Relaxed surfaces of Cs3Ir8O16 (C2/m)

Miller indices refer to the conventional cell with roughly a = 27.3 Å, b = 6.3 Å, c = 5.5 Å, beta = 91.1°. A slab's termination, or an adsorbate's site, needn't be the most stable one. Unless it was free, the lattice is the bulk crystal's, which may come from another functional.

A (100) slab (6 Cs, 16 Ir and 32 O atoms), relaxed in r2SCAN:
54
Lattice="8.3138 0 0 1.1616 8.2323 0 0 0 30.1208" pbc="T T F"
Cs 8.304 0.014 8.484
O 0.6 1.727 10.736
O 5.942 2.733 10.733
O 2.364 6.852 10.715
O 7.684 7.881 10.736
O 3.555 0.678 10.794
O 2.961 3.768 10.775
O 8.31 4.81 10.794
O 5.335 5.83 10.776
Ir 7.121 1.376 11.65
Ir 4.163 2.4 11.644
Ir 6.52 4.448 11.644
Ir 3.55 5.487 11.634
Ir 1.778 0.337 11.67
Ir 1.184 3.435 11.658
Ir 8.896 6.521 11.671
Ir 5.912 7.543 11.66
O 8.311 0.006 12.587
O 5.355 1.028 12.608
O 2.365 2.071 12.576
O 7.712 3.075 12.607
O 4.741 4.115 12.574
O 1.788 5.151 12.609
O 7.098 6.182 12.579
O 4.128 7.185 12.609
Cs 3.442 0.808 14.979
Cs 8.209 4.92 14.975
Cs 7.34 1.106 15.146
Cs 3.793 5.219 15.141
O 5.447 0.876 17.512
O 2.494 1.911 17.547
O 7.836 2.952 17.514
O 4.869 3.956 17.545
O 1.879 4.998 17.512
O 7.237 6.02 17.534
O 4.268 7.074 17.512
O 1.299 8.077 17.542
Ir 7.814 7.737 18.449
Ir 3.685 0.54 18.487
Ir 0.715 1.578 18.476
Ir 6.051 2.591 18.463
Ir 3.072 3.626 18.476
Ir 8.428 4.65 18.471
Ir 5.457 5.689 18.45
Ir 2.485 6.716 18.461
O 1.9 0.196 19.345
O 7.239 1.216 19.326
O 4.274 2.259 19.346
O 3.68 5.349 19.327
O 1.293 3.293 19.388
O 6.635 4.299 19.385
O 9.026 6.378 19.385
O 6.033 7.407 19.406
Cs 7.245 6.013 21.637

A (221) slab (12 Cs, 32 Ir and 64 O atoms), relaxed in r2SCAN:
108
Lattice="12.5822 0 0 1.3956 14.0267 0 0 0 26.5697" pbc="T T F"
O 3.606 11.837 6.19
O 6.4 12.439 6.496
O 9.513 11.261 6.563
Ir 7.756 11.411 7.217
Ir 11.191 11.306 7.256
Ir 2.483 11.455 7.571
Ir 5.063 11.542 7.571
O 13.035 11.796 7.652
Cs 12.848 7.593 8.366
Cs 4.23 7.445 8.456
O 8.467 10.369 8.78
O 11.598 10.246 8.877
O 2.119 10.107 9.006
O 5.276 10.188 8.975
Ir 6.844 11.337 9.584
Ir 10.053 11.284 9.636
Ir 13.195 11.28 9.673
Ir 3.706 11.225 9.758
O 8.691 5.386 9.924
O 2.331 5.905 10.008
O 5.672 5.799 10.141
O 11.641 5.877 10.134
O 11.638 12.294 10.438
O 8.43 12.355 10.362
O 2.171 12.287 10.506
O 5.255 12.338 10.454
Cs 8.635 0.887 10.705
Cs 8.027 8.09 10.741
Cs 2.35 0.953 10.848
O 0.795 3.668 10.924
O 3.901 3.65 10.966
O 7.021 3.424 11.125
O 10.274 3.441 11.078
Ir 11.755 4.653 11.413
Ir 2.353 4.76 11.391
Ir 8.625 4.51 11.454
Ir 5.515 4.628 11.479
O 13.171 10.629 11.609
O 6.865 10.744 11.61
O 9.968 10.683 11.613
O 3.773 10.613 11.717
O 0.762 5.76 12.245
O 7.124 5.599 12.319
O 10.126 5.635 12.27
O 3.958 5.734 12.282
Ir 8.434 11.784 12.329
Ir 2.158 11.654 12.433
Ir 11.597 11.69 12.38
Ir 5.306 11.756 12.394
Cs 11.729 8.244 12.776
O 13.172 12.6 13.239
O 3.691 12.656 13.235
O 10.05 12.691 13.162
O 6.866 12.751 13.15
O 11.821 4.102 13.335
O 2.341 4.158 13.331
O 8.647 4.007 13.419
O 5.463 4.067 13.408
Cs 3.783 8.514 13.793
Ir 0.772 5.104 14.136
Ir 7.079 4.974 14.241
Ir 10.207 5.002 14.176
Ir 3.916 5.068 14.19
O 2.169 10.998 14.325
O 11.555 11.024 14.288
O 5.387 11.123 14.3
O 8.389 11.159 14.251
O 11.74 6.145 14.852
O 8.647 6.014 14.96
O 2.342 6.129 14.961
O 5.545 6.075 14.956
Ir 9.998 12.131 15.09
Ir 6.888 12.248 15.116
Ir 13.16 11.998 15.179
Ir 3.758 12.105 15.156
O 8.492 13.334 15.445
O 5.239 13.317 15.491
O 2.135 13.09 15.646
O 11.612 13.108 15.604
Cs 11.767 1.778 15.722
Cs 7.486 8.669 15.828
Cs 5.482 1.844 15.864
O 10.258 4.42 16.116
O 0.76 4.471 16.064
O 3.875 4.464 16.132
O 7.083 4.403 16.207
O 3.872 10.881 16.435
O 9.841 10.959 16.429
O 13.182 10.853 16.561
O 6.822 11.372 16.645
Ir 11.807 5.533 16.811
Ir 2.318 5.478 16.897
Ir 5.46 5.474 16.933
Ir 8.669 5.421 16.985
O 10.237 6.57 17.595
O 0.811 6.651 17.563
O 3.915 6.512 17.693
O 7.046 6.389 17.79
Cs 11.283 9.313 18.113
Cs 2.665 9.165 18.204
O 2.478 4.962 18.918
Ir 10.45 5.216 18.999
Ir 13.03 5.304 18.999
Ir 4.322 5.452 19.314
Ir 7.757 5.347 19.353
O 6 5.497 20.006
O 9.113 4.319 20.073
O 11.906 4.921 20.38

A (221) slab (12 Cs, 32 Ir and 64 O atoms), relaxed in r2SCAN with the first 44 atoms held:
108
Lattice="12.5822 0 0 1.3956 14.0267 0 0 0 26.6793" pbc="T T F"
Cs 4.412 7.766 11.398
O 9.261 10.236 11.738
O 2.955 10.267 11.741
O 6.134 10.262 11.742
O 12.408 10.257 11.713
Ir 4.688 4.296 11.947
Ir 7.835 4.31 11.922
Ir 10.981 4.308 11.944
Ir 1.562 4.316 11.953
Ir 10.821 11.35 12.42
Ir 1.402 11.357 12.429
Ir 7.695 11.37 12.426
Ir 4.548 11.356 12.451
O 3.121 5.429 12.635
O 6.249 5.403 12.631
O 9.427 5.399 12.632
O 12.557 5.409 12.66
Cs 7.971 7.899 12.975
O 2.964 12.446 13.13
O 9.261 12.448 13.14
O 6.132 12.452 13.122
O 12.399 12.333 13.161
Cs 3.13 1.093 13.519
O 1.524 3.76 13.915
O 4.693 3.766 13.908
O 10.978 3.764 13.898
O 7.84 3.879 13.877
Cs 12.268 8.313 14.062
O 1.408 10.809 14.406
O 4.535 10.782 14.403
O 7.682 10.803 14.378
O 10.811 10.813 14.405
Ir 12.544 4.842 14.611
Ir 3.109 4.856 14.587
Ir 6.255 4.854 14.608
Ir 9.418 4.862 14.617
Ir 2.969 11.916 15.09
Ir 6.095 11.896 15.085
Ir 9.258 11.904 15.094
Ir 12.404 11.902 15.115
O 1.523 5.949 15.295
O 4.701 5.945 15.297
O 7.831 5.955 15.324
O 10.978 5.976 15.299
Cs 8.86 7.193 8.442
O 10.994 2.733 8.579
O 1.554 2.772 8.572
O 4.7 2.836 8.551
O 7.84 2.76 8.568
Cs 0.107 0.191 8.826
O 1.399 9.83 9.034
O 7.673 9.778 9.049
O 10.838 9.722 9.062
O 4.536 9.83 9.052
Ir 3.131 3.65 9.285
Ir 6.272 3.647 9.286
Ir 9.422 3.612 9.301
Ir 12.558 3.655 9.304
Ir 9.262 10.632 9.803
Ir 2.965 10.697 9.779
Ir 6.117 10.7 9.772
Ir 12.394 10.692 9.766
O 7.832 4.804 9.945
O 10.961 4.825 9.946
O 1.595 4.778 9.964
O 4.699 4.763 9.972
Cs 12.742 7.265 10.041
O 7.691 11.812 10.436
O 10.825 11.836 10.431
O 1.385 11.842 10.456
O 4.547 11.76 10.476
Cs 7.79 0.472 10.861
O 3.12 3.207 11.238
O 6.258 3.207 11.246
O 9.411 3.214 11.254
O 12.569 3.24 11.252
O 1.398 13.012 15.782
O 4.541 13.004 15.794
O 7.669 12.987 15.754
O 10.823 12.984 15.797
Cs 3.257 8.633 16.177
Cs 10.897 1.734 16.293
O 3.105 4.443 16.548
O 6.272 4.403 16.572
O 9.415 4.389 16.605
O 12.539 4.39 16.598
Cs 7.529 8.941 16.998
O 6.068 11.438 17.071
O 9.262 11.394 17.086
O 12.404 11.398 17.095
O 2.974 11.454 17.076
Ir 10.979 5.581 17.231
Ir 1.539 5.494 17.257
Ir 4.691 5.467 17.255
Ir 7.836 5.5 17.263
Ir 1.385 12.585 17.737
Ir 7.682 12.611 17.701
Ir 4.536 12.582 17.761
Ir 10.816 12.575 17.76
O 3.122 6.315 18.018
O 6.245 6.372 17.975
O 12.573 6.436 17.985
O 9.396 6.484 17.956
O 2.958 13.4 18.471
O 6.118 13.418 18.456
O 9.242 13.424 18.467
O 12.394 13.459 18.465
Cs 11.368 8.989 18.678

A (210) slab (12 Cs, 32 Ir and 64 O atoms), relaxed in r2SCAN:
108
Lattice="5.4526 0 0 -0.3914 30.2125 0 0 0 27.8233" pbc="T T F"
O 0.494 22.872 7.976
Cs 0.443 4.173 8.429
O 2.75 15.834 8.436
O 4.951 7.126 8.514
Cs 0.788 19.961 8.536
O 4.245 0.021 8.561
Ir 3.245 7.851 9.016
O 4.616 9.505 9.134
O 1.887 6.61 9.244
Ir 1.079 15.86 9.172
O 4.39 24.988 9.336
Ir 0.763 8.304 9.393
Ir 0.469 23.868 9.385
Ir 4.129 16.767 9.521
O 4.991 14.972 9.565
O 2.833 18.238 9.639
O 2.762 2.326 9.72
Ir 4.278 1.183 9.837
Cs -0.068 27.863 9.846
O 2.226 23.136 10.027
O 0.608 0.515 10.468
O 1.741 9.846 10.457
O 1.443 25.381 10.569
O -0.186 18.123 10.688
O 5.282 2.766 10.93
Ir 3.597 9.269 10.887
Ir 3.243 24.519 10.858
Ir 1.639 17.356 10.988
O 5.107 23.654 11.239
Ir 1.626 1.894 11.278
O -0.079 8.395 11.296
O 3.419 16.505 11.378
O 3.49 1.075 11.699
O 4.555 10.801 11.856
O 4.167 25.902 12.032
Ir 0.864 9.902 12.245
Cs 1.648 6.147 12.253
O 2.546 18.714 12.27
O 2.555 3.327 12.383
Cs -0.07 13.862 12.367
Cs 3.584 21.39 12.371
Ir 0.52 25.094 12.364
Ir 4.375 17.851 12.507
Ir 4.376 2.566 12.736
O 2.659 9.031 12.687
O 2.338 24.269 12.697
O 0.706 16.924 12.76
O 0.73 1.761 13.1
O 1.78 11.408 13.258
O 1.384 26.475 13.534
Ir 3.609 10.593 13.638
O -0.16 19.237 13.674
O 5.276 4.044 13.774
Ir 3.236 25.7 13.828
O -0.019 9.758 14.049
Ir 1.63 18.315 13.995
O 5.026 24.778 14.149
Ir 1.648 3.21 14.186
O 3.481 17.54 14.289
O 3.477 2.395 14.565
O 4.527 12.042 14.723
O 2.598 4.771 15.137
Ir 0.881 11.237 15.088
O 2.527 19.746 15.126
O 4.159 27.091 15.064
Ir 0.491 26.164 15.316
O 2.702 10.476 15.44
Ir 4.345 18.921 15.459
Cs 1.282 22.625 15.453
Cs 4.936 30.153 15.456
Ir 4.393 3.9 15.578
Cs 3.609 7.656 15.571
O 2.319 25.301 15.553
O 0.698 18.113 15.791
O 0.701 3.001 15.967
O 1.767 12.728 16.124
O 1.447 27.51 16.445
O 5.336 5.408 16.528
Ir 3.631 11.909 16.546
O -0.242 20.361 16.584
Ir 3.227 26.659 16.835
Ir 1.66 4.534 16.936
O -0.025 11.037 16.893
Ir 1.623 19.496 16.966
O 5.051 25.892 17.135
O 3.423 18.634 17.254
O 3.516 3.957 17.367
O 4.649 13.287 17.355
O 2.64 20.879 17.796
Ir 0.979 12.62 17.986
Cs 4.933 16.152 17.977
O 2.494 11.477 18.103
O 2.033 25.777 18.185
Ir 0.737 27.248 18.302
O -0.125 29.043 18.258
Ir 4.494 5.499 18.431
Ir 4.397 20.147 18.439
O 0.476 19.027 18.488
O 3.37 7.193 18.579
O 0.641 4.297 18.689
Ir 3.787 28.155 18.651
Ir 2.012 5.951 18.807
O 0.306 6.676 19.309
O 1.012 13.782 19.262
Cs 4.078 24.055 19.287
Cs 4.814 9.63 19.394
O 2.115 28.181 19.388
O 4.372 21.143 19.848

A (40-1) slab (9 Cs, 24 Ir and 48 O atoms), relaxed in r2SCAN:
81
Lattice="6.276 0 0 -3.138 17.4214 0 0 0 28.188" pbc="T T F"
O 3.138 6.863 8.148
O 0 6.901 8.199
Ir 1.561 5.752 8.445
Ir 4.715 5.752 8.445
Cs 0 10.011 8.384
O 0 4.441 8.533
O 3.138 4.495 8.564
O -1.568 14.851 8.995
O 1.568 14.851 8.995
Ir 3.138 13.726 9.214
O -1.573 12.412 9.302
O 1.573 12.412 9.302
Ir 0 13.759 9.291
Cs 0 0.044 9.804
O 1.555 5.245 10.383
O 4.721 5.245 10.383
Ir 0 3.92 10.488
Ir 3.138 3.924 10.499
O 1.573 2.658 10.634
O 4.703 2.658 10.634
Cs 3.138 7.842 10.954
O 3.138 13.23 11.146
O 0 13.228 11.193
Ir -1.565 11.935 11.293
Ir 1.565 11.935 11.293
O 0 10.643 11.44
O 3.138 10.694 11.461
O 0 3.503 12.509
O 3.138 3.487 12.484
Ir 1.554 2.199 12.626
Ir 4.722 2.199 12.626
O 0 0.875 12.751
O 3.138 0.983 12.815
Cs 0 6.428 12.917
O -1.559 11.509 13.296
O 1.559 11.509 13.296
Ir 0 10.226 13.432
Ir 3.138 10.248 13.453
O -1.588 8.928 13.553
O 1.588 8.928 13.553
Cs 3.138 14.069 14.094
O 1.55 1.79 14.635
O 4.726 1.79 14.635
Ir 0 0.47 14.735
Ir 3.138 0.492 14.756
O -1.559 16.63 14.892
O 1.559 16.63 14.892
Cs 3.138 4.29 15.271
O 0 9.735 15.373
O 3.138 9.842 15.437
Ir 1.584 8.518 15.562
Ir 4.692 8.518 15.562
O 0 7.23 15.704
O 3.138 7.215 15.679
O 0 0.024 16.727
O 3.138 0.074 16.748
Ir -1.565 16.204 16.895
Ir 1.565 16.204 16.895
O 0 14.911 16.995
O 3.138 14.909 17.042
Cs 0 2.876 17.234
O 1.565 8.059 17.555
O 4.711 8.059 17.555
Ir 0 6.793 17.689
Ir 3.138 6.798 17.7
O 1.583 5.473 17.805
O 4.693 5.473 17.805
Cs 3.138 10.673 18.384
Ir 0 14.38 18.897
O -1.573 15.727 18.886
O 1.573 15.727 18.886
Ir 3.138 14.413 18.974
O -1.568 13.288 19.193
O 1.568 13.288 19.193
O 0 6.223 19.624
Ir 1.577 4.966 19.743
Ir 4.699 4.966 19.743
O 3.138 6.277 19.655
Cs 3.138 0.706 19.804
O 3.138 3.816 19.989
O 0 3.855 20.04

A (221) slab (12 Cs, 32 Ir and 64 O atoms), relaxed in r2SCAN:
108
Lattice="12.5822 0 0 -1.7348 13.9888 0 0 0 27.0019" pbc="T T F"
Cs 7.412 4.773 8.384
O 2.214 0.292 8.58
O 8.492 0.303 8.565
O 5.362 0.364 8.552
O 11.636 0.358 8.565
O 8.611 7.346 9.032
O 2.305 7.44 8.998
O -0.828 7.469 8.974
O 5.454 7.312 9.05
Ir 0.632 1.172 9.286
Ir 3.784 1.217 9.251
Ir 6.928 1.19 9.283
Ir 10.067 1.206 9.263
Ir 3.888 8.299 9.738
Ir 10.172 8.282 9.746
Ir 7.029 8.172 9.823
Ir 0.743 8.292 9.761
O 11.646 2.326 9.934
O 2.175 2.357 9.906
O 5.364 2.417 9.882
O 8.517 2.408 9.898
Cs 3.6 4.869 9.969
O -0.854 9.396 10.444
O 2.325 9.421 10.446
O 5.468 9.37 10.446
O 8.598 9.376 10.445
Cs 11.921 5.152 10.835
Cs 6.916 12.033 10.808
Cs 0.641 12.067 10.817
O 0.644 0.78 11.244
O 10.054 0.814 11.23
O 3.799 0.853 11.216
O 6.926 0.852 11.242
O 0.741 7.807 11.693
O 3.876 7.795 11.665
O 10.175 7.799 11.689
O 7.027 7.772 11.752
Ir 2.204 1.928 11.902
Ir 11.647 1.884 11.921
Ir 5.355 1.972 11.886
Ir 8.504 1.959 11.891
Ir -0.837 8.915 12.413
Ir 2.308 8.909 12.408
Ir 5.454 8.89 12.425
Ir 8.605 8.913 12.422
O 0.625 2.982 12.588
O 3.769 3.038 12.578
O 6.924 3.04 12.576
O 10.102 3.015 12.577
Cs 8.482 5.519 13.032
O 3.885 9.915 13.129
O 7.023 9.944 13.142
O 10.173 9.945 13.115
O 0.74 9.981 13.091
O 2.21 1.495 13.887
O 5.359 1.496 13.86
O 8.498 1.525 13.873
O 11.643 1.459 13.911
Cs 3.901 5.921 13.97
O 2.28 8.425 14.425
O 5.458 8.4 14.426
O 8.614 8.402 14.424
O -0.825 8.457 14.414
Ir 0.637 2.525 14.589
Ir 3.778 2.527 14.58
Ir 6.928 2.55 14.577
Ir 10.074 2.53 14.594
Ir 3.878 9.481 15.111
Ir 7.027 9.468 15.116
Ir 10.179 9.511 15.1
Ir 0.736 9.556 15.081
O 5.355 3.668 15.25
O 2.208 3.641 15.313
O 8.506 3.645 15.337
O 11.642 3.633 15.309
O 2.328 10.626 15.772
O 5.457 10.588 15.76
O 8.584 10.587 15.786
O -0.844 10.66 15.758
Cs 0.461 6.288 16.167
Cs 3.732 13.395 16.194
Cs 10.006 13.361 16.185
O 0.654 2.044 16.558
O 10.057 2.019 16.556
O 3.785 2.063 16.557
O 6.915 2.07 16.556
Cs 8.782 6.571 17.033
O 3.866 9.032 17.104
O 7.019 9.022 17.12
O 0.736 9.114 17.068
O 10.208 9.083 17.096
Ir 11.64 3.147 17.241
Ir 5.353 3.268 17.179
Ir 8.494 3.14 17.264
Ir 2.211 3.158 17.256
Ir 2.316 10.234 17.739
Ir 5.455 10.25 17.719
Ir -0.832 10.267 17.716
Ir 8.598 10.223 17.751
O 0.628 3.971 18.028
O 10.078 3.999 18.004
O 3.771 4.094 17.97
O 6.929 4.128 17.951
O 0.747 11.081 18.437
O 3.89 11.137 18.436
O 10.168 11.148 18.422
O 7.02 11.076 18.45
Cs 4.971 6.667 18.618

A (021) slab (12 Cs, 32 Ir and 64 O atoms), relaxed in r2SCAN with the first 45 atoms held:
108
Lattice="12.5822 0 0 6.1215 13.7412 0 0 0 27.1558" pbc="T T F"
Cs 3.13 0.039 11.696
O 6.249 4.439 11.661
O 9.427 4.435 11.662
O 12.557 4.44 11.691
O 3.121 4.464 11.67
O 6.134 9.379 11.731
O 9.261 9.354 11.723
O 12.408 9.379 11.702
O 15.537 9.384 11.731
Cs 7.971 6.821 12.483
O 1.524 2.578 12.603
O 4.693 2.586 12.596
O 10.978 2.586 12.586
O 7.84 2.702 12.588
Ir 7.695 10.333 12.617
Ir 10.821 10.314 12.608
Ir 13.984 10.32 12.618
Ir 17.13 10.314 12.639
Ir 3.109 3.524 13.474
Ir 6.255 3.518 13.494
Ir 9.418 3.524 13.505
Ir 12.544 3.505 13.495
O 12.399 11.135 13.525
O 6.132 11.259 13.51
O 9.261 11.252 13.526
O 15.546 11.252 13.516
Cs 12.268 7.016 13.629
Cs 10.987 0.058 14.416
O 4.701 4.454 14.382
O 7.831 4.459 14.41
O 10.978 4.484 14.39
O 14.105 4.459 14.381
O 4.535 9.373 14.442
O 7.682 9.398 14.422
O 10.811 9.403 14.451
O 13.99 9.398 14.451
Cs 3.245 6.841 15.203
O 6.252 2.605 15.306
O 9.38 2.598 15.323
O 12.549 2.605 15.316
O 3.114 2.722 15.307
Ir 6.095 10.333 15.327
Ir 9.258 10.339 15.338
Ir 15.551 10.352 15.337
Ir 12.404 10.334 15.358
Cs 8.937 6.878 8.155
Cs 12.836 6.806 8.368
O 7.676 9.445 9.002
O 10.839 9.365 8.99
O 4.543 9.543 8.977
O 13.996 9.475 8.983
O 4.882 4.51 9.298
O 7.78 4.795 9.514
O 14.316 4.833 9.526
O 10.985 4.858 9.501
Cs 7.994 0.041 9.598
Ir 9.268 10.124 9.898
Ir 12.401 10.147 9.883
Ir 6.122 10.211 9.888
Ir 15.554 10.209 9.889
O 9.433 2.511 10.13
O 12.573 2.546 10.141
O 6.301 2.381 10.232
O 3.106 2.461 10.193
Cs 4.244 6.97 10.507
Ir 4.681 3.454 10.704
Ir 7.822 3.493 10.728
Ir 10.984 3.526 10.709
Ir 14.117 3.526 10.73
O 10.836 11.161 10.744
O 7.704 11.148 10.758
O 17.132 11.111 10.79
O 13.962 11.172 10.776
Ir 4.665 3.595 16.238
Ir 10.983 3.561 16.234
O 7.671 11.291 16.187
O 13.983 11.298 16.211
Ir 7.821 3.467 16.273
Ir 14.116 3.487 16.261
O 10.818 11.242 16.251
O 17.122 11.261 16.251
Cs 7.801 7.063 16.672
Cs 6.065 0.032 16.832
O 3.051 4.516 17.094
O 6.304 4.511 17.073
O 9.351 4.47 17.102
O 12.587 4.493 17.064
O 6.09 9.482 17.177
O 9.266 9.495 17.195
O 12.4 9.46 17.202
O 15.556 9.458 17.178
Ir 7.678 10.544 18.017
Ir 13.98 10.505 18.041
Ir 10.823 10.441 18.104
Ir 17.123 10.435 18.091
Ir 9.482 3.03 18.377
Ir 3.195 3.098 18.418
Ir 6.191 3.14 18.417
Ir 12.459 3.062 18.388
Cs 13.541 6.773 18.808
O 6.114 11.143 18.937
O 9.241 11.167 18.932
O 12.41 11.183 18.939
O 15.549 11.108 18.953
O 11.009 2.112 19.06
O 14.102 3.779 19.144
O 4.669 2.23 19.154
O 7.855 3.391 19.323

A (021) slab (12 Cs, 32 Ir and 64 O atoms), relaxed in r2SCAN with the first 54 atoms held:
108
Lattice="12.5822 0 0 6.1215 13.7412 0 0 0 28.1992" pbc="T T F"
Ir 4.692 3.543 11.828
Ir 7.818 3.524 11.819
Ir 10.965 3.543 11.797
Ir 14.111 3.537 11.818
O 7.673 11.155 11.848
O 10.82 11.271 11.84
O 13.989 11.279 11.833
O 17.117 11.271 11.85
Cs 7.542 7.036 11.953
Cs 6.261 0.077 12.74
O 3.105 4.478 12.734
O 6.252 4.503 12.714
O 9.379 4.478 12.705
O 12.558 4.473 12.705
O 15.538 9.417 12.745
O 6.086 9.422 12.774
O 9.264 9.418 12.775
O 12.392 9.393 12.766
Cs 11.101 6.86 13.526
O 1.526 2.625 13.629
O 4.655 2.617 13.646
O 7.823 2.625 13.64
O 10.97 2.741 13.631
Ir 7.678 10.353 13.682
Ir 10.825 10.372 13.661
Ir 13.951 10.353 13.651
Ir 17.115 10.359 13.662
Ir 3.092 3.544 14.539
Ir 6.239 3.562 14.517
Ir 9.385 3.556 14.538
Ir 12.548 3.562 14.548
O 15.529 11.174 14.568
O 6.094 11.29 14.559
O 9.263 11.298 14.553
O 12.391 11.291 14.57
Cs 15.398 7.055 14.673
O 4.653 4.497 15.424
O 7.832 4.493 15.425
O 14.108 4.522 15.433
Cs 1.535 0.097 15.459
O 10.961 4.498 15.454
O 4.538 9.437 15.494
O 7.666 9.412 15.486
O 10.813 9.437 15.465
O 13.942 9.442 15.494
Cs 6.375 6.879 16.246
O 9.382 2.644 16.349
O 3.097 2.644 16.359
O 12.511 2.636 16.366
O 6.244 2.76 16.351
Ir 6.099 10.391 16.38
Ir 9.225 10.372 16.371
Ir 12.389 10.378 16.381
Ir 15.535 10.372 16.402
O 10.971 2.642 8.233
O 1.549 2.682 8.215
O 4.672 2.714 8.223
O 7.826 2.736 8.214
Cs 11.893 7.1 8.897
Ir 3.107 3.345 9.125
Ir 6.252 3.407 9.074
Ir 9.397 3.384 9.099
Ir 12.556 3.386 9.071
O 4.713 4.379 9.972
O 7.814 4.375 9.972
O 10.971 4.413 9.952
O 14.107 4.42 9.959
O 4.533 9.568 10.035
O 10.822 9.537 10.05
O 13.971 9.494 10.055
O 7.68 9.563 10.065
Cs 11.1 0.064 10.294
Cs 3.279 6.84 10.449
O 6.247 2.597 10.916
O 9.388 2.581 10.931
O 12.55 2.612 10.922
Ir 6.103 10.259 10.944
Ir 9.26 10.28 10.948
Ir 15.538 10.273 10.94
O 3.117 2.598 10.962
Ir 12.402 10.226 10.973
Ir 14.098 3.689 17.227
O 10.801 11.317 17.237
Ir 4.658 3.635 17.251
Ir 10.962 3.642 17.259
Ir 7.815 3.656 17.255
O 7.671 11.318 17.284
O 13.95 11.303 17.277
O 17.112 11.334 17.269
Cs 10.639 7.075 17.75
Cs 9.278 0.11 17.905
O 3.095 4.378 18.149
O 6.238 4.352 18.134
O 12.528 4.421 18.144
O 9.385 4.347 18.164
O 6.104 9.54 18.227
O 9.204 9.536 18.227
O 12.393 9.495 18.24
O 15.529 9.502 18.247
Ir 7.665 10.508 19.125
Ir 13.944 10.529 19.128
Ir 17.102 10.531 19.101
Ir 10.81 10.57 19.074
Cs 14.607 6.815 19.302
O 6.091 11.179 19.985
O 9.245 11.201 19.976
O 12.369 11.233 19.984
O 15.529 11.273 19.966

A (001) slab (6 Cs, 16 Ir and 32 O atoms), relaxed in r2SCAN:
54
Lattice="6.276 0 0 -3.138 13.7422 0 0 0 27.3658" pbc="T T F"
O 1.566 4.54 8.249
O 4.71 4.54 8.249
Cs 0 7.232 8.801
Ir 0 3.807 9.135
Ir 3.138 3.801 9.113
O 0 11.174 9.147
O 3.138 11.271 9.151
O 1.579 2.804 9.995
O 4.697 2.804 9.995
Ir -1.574 10.533 10.035
Ir 1.574 10.533 10.035
Cs 0 0.225 10.857
O 0 4.629 10.939
O 3.138 4.597 10.922
O 0 9.501 10.913
O 3.138 9.521 10.914
Ir 1.566 3.656 11.844
Ir 4.71 3.656 11.844
O -1.555 11.313 11.884
O 1.555 11.313 11.884
Cs 3.138 6.976 12.498
O 0 2.748 12.743
O 3.138 2.805 12.74
Ir 0 10.354 12.768
Ir 3.138 10.384 12.767
O 1.558 4.54 13.71
O 4.718 4.54 13.71
O -1.58 9.435 13.656
O 1.58 9.435 13.656
Ir 0 3.591 14.599
Ir 3.138 3.621 14.598
O 0 11.171 14.626
O 3.138 11.227 14.622
Cs 0 6.999 14.868
O 1.583 2.662 15.482
O 4.693 2.662 15.482
Ir -1.572 10.32 15.522
Ir 1.572 10.32 15.522
O 3.138 9.346 16.427
O 0 9.378 16.444
Cs 0 0.008 16.509
O 0 4.454 16.452
O 3.138 4.474 16.452
Ir 1.564 3.442 17.331
Ir 4.712 3.442 17.331
O -1.559 11.171 17.371
O 1.559 11.171 17.371
O 0 2.704 18.215
O 3.138 2.801 18.219
Ir 3.138 10.168 18.231
Ir 0 10.174 18.253
Cs 3.138 6.743 18.565
O -1.572 9.436 19.116
O 1.572 9.436 19.116

A (20-1) slab (9 Cs, 24 Ir and 48 O atoms), relaxed in r2SCAN:
81
Lattice="6.276 0 0 -3.138 14.7121 0 0 0 31.8734" pbc="T T F"
O 0 12.817 8.249
O 3.138 12.887 8.264
Ir -1.57 11.898 8.846
Ir 1.57 11.898 8.846
Cs 3.138 7.727 9.125
O 3.138 10.649 9.316
O 0 10.676 9.336
O 1.566 5.173 9.838
O 4.71 5.173 9.838
Ir 0 4.122 10.38
Ir 3.138 4.153 10.412
Cs 0 0.171 10.734
O 1.575 2.894 10.842
O 4.701 2.894 10.842
O -1.571 12.028 10.841
O 1.571 12.028 10.841
Ir 0 10.831 11.357
Ir 3.138 10.838 11.351
Cs 0 7.165 11.89
O -1.587 9.663 11.867
O 1.587 9.663 11.867
O 0 4.205 12.375
O 3.138 4.218 12.385
Ir 1.567 2.993 12.882
Ir 4.709 2.993 12.882
O 0 1.821 13.39
O 3.138 1.874 13.416
O 0 10.959 13.375
O 3.138 11.053 13.376
Ir -1.581 9.852 13.915
Ir 1.581 9.852 13.915
O 0 8.658 14.439
O 3.138 8.652 14.429
Cs 3.138 5.765 14.847
O 1.556 3.164 14.939
O 4.72 3.164 14.939
Ir 0 1.942 15.419
Ir 3.138 1.957 15.429
O 1.576 0.768 15.936
O 4.7 0.768 15.936
O -1.562 10.047 15.938
O 1.562 10.047 15.938
Cs 3.138 12.764 15.937
Ir 0 8.858 16.445
Ir 3.138 8.873 16.455
O -1.582 7.651 16.935
O 1.582 7.651 16.935
Cs 0 5.051 17.026
O 0 2.163 17.445
O 3.138 2.157 17.434
Ir 1.557 0.964 17.959
Ir 4.719 0.964 17.959
O 0 8.942 18.457
O 3.138 8.995 18.483
O 3.138 14.475 18.497
O 0 14.568 18.498
Ir -1.571 7.823 18.991
Ir 1.571 7.823 18.991
O 0 6.597 19.489
O 3.138 6.611 19.498
O 1.551 1.152 20.006
O 4.725 1.152 20.006
Cs 3.138 3.651 19.983
Ir 0 14.697 20.517
Ir 3.138 14.69 20.523
O -1.563 7.921 21.032
O 1.563 7.921 21.032
O -1.571 13.499 21.032
O 1.571 13.499 21.032
Cs 3.138 10.644 21.139
Ir 0 6.662 21.461
Ir 3.138 6.694 21.493
O 1.572 5.642 22.035
O 4.704 5.642 22.035
O 3.138 0.14 22.537
O 0 0.166 22.557
Cs 0 3.088 22.748
Ir -1.57 13.629 23.027
Ir 1.57 13.629 23.027
O 3.138 12.641 23.61
O 0 12.711 23.624
